Relaxed surfaces of ZrPbO3 (R-3)

Miller indices refer to the conventional cell with roughly a = 5.4 Å, c = 19.9 Å. A slab's termination, or an adsorbate's site, needn't be the most stable one. Unless it was free, the lattice is the bulk crystal's, which may come from another functional.

A (0001) slab (18 O, 6 Pb and 6 Zr atoms), relaxed in r2SCAN+rVV10:
30
Lattice="5.5605 0 0 -2.7802 4.8155 0 0 0 31.6987" pbc="T T F"
Pb 0 0 7.507
O 1.96 0.008 8.62
O 4.573 1.694 8.62
O 1.807 3.114 8.62
Zr 2.78 1.605 9.748
Zr 0 3.21 9.677
O 1.008 1.769 10.84
O -1.752 3.058 10.84
O 0.744 4.804 10.84
Pb 0 0 11.914
Pb 0 3.21 13.637
O 1.752 0.134 14.727
O 4.569 1.451 14.727
O 2.02 3.231 14.727
Zr 2.78 1.605 15.786
Zr 0 0 15.912
O 3.772 0.154 16.971
O 1.028 1.472 16.971
O 3.541 3.19 16.971
Pb 0 3.21 18.061
Pb 2.78 1.605 19.785
O -0.744 1.617 20.859
O 1.752 3.363 20.859
O -1.008 4.652 20.859
Zr 0 0 21.951
Zr 0 3.21 22.022
O 0.82 1.597 23.079
O -1.807 3.307 23.079
O 0.987 4.727 23.079
Pb 2.78 1.605 24.191
